Relaxed structures from a DFT study of MoF6 adsorbed on Mo/Si-terminated tetragonal MoSi2(110)

They can include metastable forms and reference structures, such as a clean host or a free molecule. Learned potentials proposed many of the starting structures, and made any amorphous part.

A slab (F6Mo29Si56, net moment 1.3 μB), relaxed in rev-vdW-DF2 with the first 42 atoms held:
91
Lattice="12.0174 0 0 -6.0044 10.4182 0 0 0 25" pbc="T T F"
Si 10.746 0.245 6
Mo 8.155 0.744 6
Si 5.564 1.243 6
Si 3.021 1.733 6
Mo 0.43 2.232 6
Si 9.857 2.732 6
Si 7.314 3.222 6
Mo 4.723 3.721 6
Si 2.132 4.22 6
Si -0.411 4.71 6
Mo -3.002 5.209 6
Si 6.424 5.708 6
Si 3.881 6.198 6
Mo 1.29 6.697 6
Si -1.301 7.197 6
Si -3.844 7.686 6
Mo 5.583 8.186 6
Si 2.992 8.685 6
Si 0.449 9.175 6
Mo -2.142 9.674 6
Si -4.733 10.173 6
Mo 0 0 8.274
Si 9.426 0.499 8.274
Si 6.884 0.989 8.274
Mo 4.293 1.488 8.274
Si 1.702 1.988 8.274
Si -0.841 2.477 8.274
Mo 8.585 2.977 8.274
Si 5.994 3.476 8.274
Si 3.451 3.966 8.274
Mo 0.86 4.465 8.274
Si -1.731 4.964 8.274
Si 7.744 5.454 8.274
Mo 5.153 5.953 8.274
Si 2.562 6.452 8.274
Si 0.019 6.942 8.274
Mo -2.572 7.441 8.274
Si 6.854 7.941 8.274
Si 4.312 8.431 8.274
Mo 1.721 8.93 8.274
Si -0.871 9.429 8.274
Si -3.413 9.919 8.274
Mo 8.157 0.745 10.522
Si 3.04 1.729 10.533
Mo 0.43 2.232 10.508
Si 9.838 2.736 10.533
Mo 4.721 3.72 10.522
Mo -3.004 5.21 10.521
Mo 1.287 6.675 10.537
Mo 5.586 8.208 10.537
Mo -2.14 9.673 10.521
Si 10.747 0.243 10.579
Si 5.574 1.24 10.572
Si 7.303 3.225 10.572
Si 2.131 4.222 10.579
Si -0.41 4.711 10.579
Si 6.422 5.713 10.572
Si 3.883 6.2 10.569
Si -1.3 7.195 10.572
Si -3.844 7.688 10.572
Si 2.991 8.683 10.569
Si 0.451 9.17 10.572
Si -4.734 10.172 10.579
Mo 4.295 1.488 12.71
Si 1.759 1.977 12.694
Si -0.899 2.488 12.694
Mo 8.582 2.977 12.71
Mo 5.151 5.968 12.722
Mo -2.572 7.441 12.723
Mo 1.722 8.915 12.722
Mo 0.017 0.076 12.815
Si 9.381 0.501 12.831
Si 6.923 0.981 12.847
Si 5.955 3.484 12.847
Si 3.496 3.965 12.831
Mo 0.843 4.388 12.816
Si -1.774 4.97 12.824
Si 7.765 5.45 12.844
Si 2.536 6.457 12.835
Si 0.042 6.949 12.838
Si 6.832 7.934 12.838
Si 4.337 8.426 12.835
Si -0.892 9.433 12.845
Si -3.37 9.913 12.824
F 0.109 0.543 14.905
F 0.751 3.923 14.906
F 2.212 1.894 15.7
F -1.355 2.572 15.689
Mo 0.428 2.233 16.148
F 0.177 0.939 17.462
F 0.669 3.53 17.462

A slab (F6Mo29Si56, net moment 1.7 μB), relaxed in rev-vdW-DF2 with the first 42 atoms held:
91
Lattice="12.0174 0 0 -6.0044 10.4182 0 0 0 25" pbc="T T F"
Si 10.746 0.245 6
Mo 8.155 0.744 6
Si 5.564 1.243 6
Si 3.021 1.733 6
Mo 0.43 2.232 6
Si 9.857 2.732 6
Si 7.314 3.222 6
Mo 4.723 3.721 6
Si 2.132 4.22 6
Si -0.411 4.71 6
Mo -3.002 5.209 6
Si 6.424 5.708 6
Si 3.881 6.198 6
Mo 1.29 6.697 6
Si -1.301 7.197 6
Si -3.844 7.686 6
Mo 5.583 8.186 6
Si 2.992 8.685 6
Si 0.449 9.175 6
Mo -2.142 9.674 6
Si -4.733 10.173 6
Mo 0 0 8.274
Si 9.426 0.499 8.274
Si 6.884 0.989 8.274
Mo 4.293 1.488 8.274
Si 1.702 1.988 8.274
Si -0.841 2.477 8.274
Mo 8.585 2.977 8.274
Si 5.994 3.476 8.274
Si 3.451 3.966 8.274
Mo 0.86 4.465 8.274
Si -1.731 4.964 8.274
Si 7.744 5.454 8.274
Mo 5.153 5.953 8.274
Si 2.562 6.452 8.274
Si 0.019 6.942 8.274
Mo -2.572 7.441 8.274
Si 6.854 7.941 8.274
Si 4.312 8.431 8.274
Mo 1.721 8.93 8.274
Si -0.871 9.429 8.274
Si -3.413 9.919 8.274
Mo 8.157 0.75 10.525
Mo 0.432 2.231 10.516
Mo 4.72 3.723 10.517
Mo 9.013 5.2 10.525
Mo 1.291 6.693 10.512
Mo 5.586 8.182 10.517
Mo -2.143 9.676 10.515
Si 10.738 0.244 10.579
Si 5.572 1.243 10.579
Si 3.018 1.734 10.565
Si 9.848 2.721 10.58
Si 7.318 3.21 10.579
Si 2.131 4.219 10.568
Si -0.414 4.706 10.564
Si 6.427 5.705 10.568
Si 3.88 6.2 10.569
Si -1.295 7.2 10.561
Si -3.842 7.688 10.564
Si 2.991 8.691 10.565
Si 0.455 9.182 10.566
Si -4.729 10.171 10.564
Mo 4.279 1.497 12.71
Mo 0.853 4.462 12.72
Mo 5.156 5.95 12.724
Mo -2.564 7.449 12.712
Mo 1.719 8.908 12.707
Mo -5.991 10.41 12.711
Si 1.675 1.99 12.831
Si -0.819 2.453 12.787
Mo 8.588 3 12.784
Si 5.966 3.459 12.784
Si 3.473 3.968 12.822
Si -1.746 4.992 12.811
Si 7.774 5.486 12.817
Si 2.54 6.438 12.813
Si 0.035 6.932 12.81
Si 6.837 7.939 12.817
Si 4.321 8.441 12.798
Si -0.874 9.449 12.8
Si -3.386 9.921 12.825
Si 9.414 0.462 13.026
Si 6.883 0.951 13.029
F 9.613 0.494 14.858
F 6.715 1.054 14.861
F 8.568 2.9 14.963
Mo 8.292 1.426 16.269
F 1.951 10.092 16.763
F 9.75 1.921 17.329
F 7.127 2.414 17.347

A slab (F6Mo29Si56, net moment 1.4 μB), relaxed in rev-vdW-DF2 with the first 42 atoms held:
91
Lattice="12.0174 0 0 -6.0044 10.4182 0 0 0 25" pbc="T T F"
Si 10.746 0.245 6
Mo 8.155 0.744 6
Si 5.564 1.243 6
Si 3.021 1.733 6
Mo 0.43 2.232 6
Si 9.857 2.732 6
Si 7.314 3.222 6
Mo 4.723 3.721 6
Si 2.132 4.22 6
Si -0.411 4.71 6
Mo -3.002 5.209 6
Si 6.424 5.708 6
Si 3.881 6.198 6
Mo 1.29 6.697 6
Si -1.301 7.197 6
Si -3.844 7.686 6
Mo 5.583 8.186 6
Si 2.992 8.685 6
Si 0.449 9.175 6
Mo -2.142 9.674 6
Si -4.733 10.173 6
Mo 0 0 8.274
Si 9.426 0.499 8.274
Si 6.884 0.989 8.274
Mo 4.293 1.488 8.274
Si 1.702 1.988 8.274
Si -0.841 2.477 8.274
Mo 8.585 2.977 8.274
Si 5.994 3.476 8.274
Si 3.451 3.966 8.274
Mo 0.86 4.465 8.274
Si -1.731 4.964 8.274
Si 7.744 5.454 8.274
Mo 5.153 5.953 8.274
Si 2.562 6.452 8.274
Si 0.019 6.942 8.274
Mo -2.572 7.441 8.274
Si 6.854 7.941 8.274
Si 4.312 8.431 8.274
Mo 1.721 8.93 8.274
Si -0.871 9.429 8.274
Si -3.413 9.919 8.274
Mo 8.156 0.743 10.518
Mo 0.43 2.234 10.519
Mo 4.722 3.709 10.525
Mo -3.001 5.206 10.514
Mo 1.294 6.695 10.516
Mo 5.582 8.188 10.518
Mo -2.135 9.684 10.525
Si 10.742 0.246 10.564
Si 5.561 1.242 10.579
Si 3.025 1.722 10.584
Si 9.859 2.731 10.572
Si 7.314 3.22 10.566
Si 2.134 4.217 10.564
Si -0.411 4.71 10.572
Si 6.427 5.712 10.56
Si 3.883 6.201 10.562
Si -1.3 7.194 10.562
Si -3.839 7.694 10.567
Si 2.991 8.685 10.573
Si 0.444 9.174 10.567
Si -4.728 10.173 10.585
Mo 11.995 0.003 12.713
Mo 8.584 2.982 12.721
Mo 0.871 4.461 12.722
Mo 5.157 5.959 12.711
Mo -2.571 7.427 12.708
Mo 1.707 8.926 12.722
Si 9.396 0.502 12.835
Si 6.924 0.984 12.807
Mo 4.3 1.501 12.801
Si 1.672 1.961 12.799
Si -0.812 2.48 12.832
Si 5.986 3.514 12.808
Si 3.474 4.002 12.807
Si -1.751 4.959 12.821
Si 7.761 5.451 12.812
Si 2.545 6.459 12.819
Si 0.037 6.933 12.813
Si 6.847 7.959 12.803
Si 4.329 8.429 12.823
Si -0.923 9.404 12.819
Si -3.419 9.888 13.06
F 4.387 1.549 14.938
F -3.623 9.885 14.866
F 2.048 1.778 16.028
F -1.325 9.655 16.087
Mo 3.397 0.549 16.425
F 4.293 1.514 17.735
F -3.566 10.006 17.712

A slab (F6Mo29Si56, net moment 1.7 μB), relaxed in rev-vdW-DF2 with the first 42 atoms held:
91
Lattice="12.0174 0 0 -6.0044 10.4182 0 0 0 25" pbc="T T F"
Si 10.746 0.245 6
Mo 8.155 0.744 6
Si 5.564 1.243 6
Si 3.021 1.733 6
Mo 0.43 2.232 6
Si 9.857 2.732 6
Si 7.314 3.222 6
Mo 4.723 3.721 6
Si 2.132 4.22 6
Si -0.411 4.71 6
Mo -3.002 5.209 6
Si 6.424 5.708 6
Si 3.881 6.198 6
Mo 1.29 6.697 6
Si -1.301 7.197 6
Si -3.844 7.686 6
Mo 5.583 8.186 6
Si 2.992 8.685 6
Si 0.449 9.175 6
Mo -2.142 9.674 6
Si -4.733 10.173 6
Mo 0 0 8.274
Si 9.426 0.499 8.274
Si 6.884 0.989 8.274
Mo 4.293 1.488 8.274
Si 1.702 1.988 8.274
Si -0.841 2.477 8.274
Mo 8.585 2.977 8.274
Si 5.994 3.476 8.274
Si 3.451 3.966 8.274
Mo 0.86 4.465 8.274
Si -1.731 4.964 8.274
Si 7.744 5.454 8.274
Mo 5.153 5.953 8.274
Si 2.562 6.452 8.274
Si 0.019 6.942 8.274
Mo -2.572 7.441 8.274
Si 6.854 7.941 8.274
Si 4.312 8.431 8.274
Mo 1.721 8.93 8.274
Si -0.871 9.429 8.274
Si -3.413 9.919 8.274
Mo 8.158 0.734 10.525
Mo 0.429 2.232 10.511
Mo 4.722 3.724 10.517
Mo -3.002 5.21 10.509
Mo 1.295 6.707 10.527
Mo 5.584 8.186 10.514
Mo -2.15 9.675 10.518
Si 10.744 0.245 10.566
Si 5.566 1.231 10.59
Si 3.02 1.734 10.559
Si 9.856 2.733 10.557
Si 7.313 3.211 10.563
Si 2.133 4.218 10.567
Si -0.415 4.711 10.563
Si 6.429 5.707 10.567
Si 3.882 6.2 10.57
Si -1.302 7.209 10.563
Si -3.845 7.687 10.564
Si 2.992 8.685 10.568
Si 0.446 9.186 10.613
Si -4.728 10.173 10.574
Mo 12.013 0.005 12.723
Mo 4.269 1.498 12.712
Mo 8.589 2.985 12.707
Mo 0.856 4.469 12.716
Mo 5.158 5.949 12.722
Mo -2.578 7.428 12.713
Si 9.406 0.538 12.802
Si 1.673 1.987 12.807
Si -0.82 2.478 12.805
Si 5.982 3.454 12.801
Si 3.478 3.971 12.819
Si -1.752 4.966 12.81
Si 7.766 5.454 12.809
Si 2.537 6.423 12.816
Si 0.02 6.943 12.788
Si 6.829 7.947 12.817
Si 4.35 8.422 12.805
Mo 1.746 8.919 12.783
Si -3.37 9.909 12.836
Si 6.876 1.009 13.027
Si -0.9 9.439 13.041
F 6.857 1.084 14.873
F -0.851 9.268 14.886
F 1.723 8.997 14.955
Mo 0.591 9.935 16.296
F 5.211 0.575 16.918
F 8.07 0.07 17.299
F 0.385 8.411 17.366

A slab (F6Mo29Si56, net moment 1.7 μB), relaxed in rev-vdW-DF2 with the first 42 atoms held:
91
Lattice="12.0174 0 0 -6.0044 10.4182 0 0 0 25" pbc="T T F"
Si 10.746 0.245 6
Mo 8.155 0.744 6
Si 5.564 1.243 6
Si 3.021 1.733 6
Mo 0.43 2.232 6
Si 9.857 2.732 6
Si 7.314 3.222 6
Mo 4.723 3.721 6
Si 2.132 4.22 6
Si -0.411 4.71 6
Mo -3.002 5.209 6
Si 6.424 5.708 6
Si 3.881 6.198 6
Mo 1.29 6.697 6
Si -1.301 7.197 6
Si -3.844 7.686 6
Mo 5.583 8.186 6
Si 2.992 8.685 6
Si 0.449 9.175 6
Mo -2.142 9.674 6
Si -4.733 10.173 6
Mo 0 0 8.274
Si 9.426 0.499 8.274
Si 6.884 0.989 8.274
Mo 4.293 1.488 8.274
Si 1.702 1.988 8.274
Si -0.841 2.477 8.274
Mo 8.585 2.977 8.274
Si 5.994 3.476 8.274
Si 3.451 3.966 8.274
Mo 0.86 4.465 8.274
Si -1.731 4.964 8.274
Si 7.744 5.454 8.274
Mo 5.153 5.953 8.274
Si 2.562 6.452 8.274
Si 0.019 6.942 8.274
Mo -2.572 7.441 8.274
Si 6.854 7.941 8.274
Si 4.312 8.431 8.274
Mo 1.721 8.93 8.274
Si -0.871 9.429 8.274
Si -3.413 9.919 8.274
Mo 8.152 0.748 10.517
Mo 0.43 2.236 10.512
Mo 4.725 3.729 10.525
Mo -2.999 5.207 10.517
Mo 1.289 6.699 10.516
Mo 5.581 8.18 10.525
Mo -2.141 9.671 10.515
Si 10.748 0.238 10.565
Si 5.563 1.241 10.564
Si 3.016 1.73 10.561
Si 9.858 2.729 10.569
Si 7.311 3.225 10.568
Si 2.135 4.223 10.564
Si -0.41 4.71 10.569
Si 6.42 5.719 10.579
Si 3.89 6.208 10.58
Si -1.297 7.195 10.565
Si -3.851 7.687 10.58
Si 3 8.685 10.58
Si 0.446 9.177 10.565
Si -4.738 10.165 10.566
Mo 0.002 0.021 12.707
Mo 4.285 1.48 12.712
Mo 8.582 2.978 12.724
Mo 0.868 4.466 12.72
Mo -2.558 7.432 12.711
Mo 1.708 8.937 12.711
Si 9.418 0.488 12.798
Si 6.902 0.99 12.817
Si 1.686 1.996 12.81
Si -0.819 2.491 12.813
Si 5.965 3.442 12.817
Si 3.466 3.936 12.81
Si -1.752 4.961 12.822
Si 7.773 5.47 12.785
Mo 5.15 5.929 12.784
Si 2.54 6.477 12.787
Si 0.046 6.939 12.831
Si -0.897 9.426 12.825
Si -3.41 9.898 12.801
Si 6.855 7.978 13.03
Si 4.325 8.467 13.028
F 7.02 7.875 14.863
F 4.134 8.433 14.862
F 5.167 6.022 14.96
Mo 5.448 7.49 16.273
F 5.788 9.236 16.788
F 6.613 6.488 17.339
F 3.993 6.993 17.336
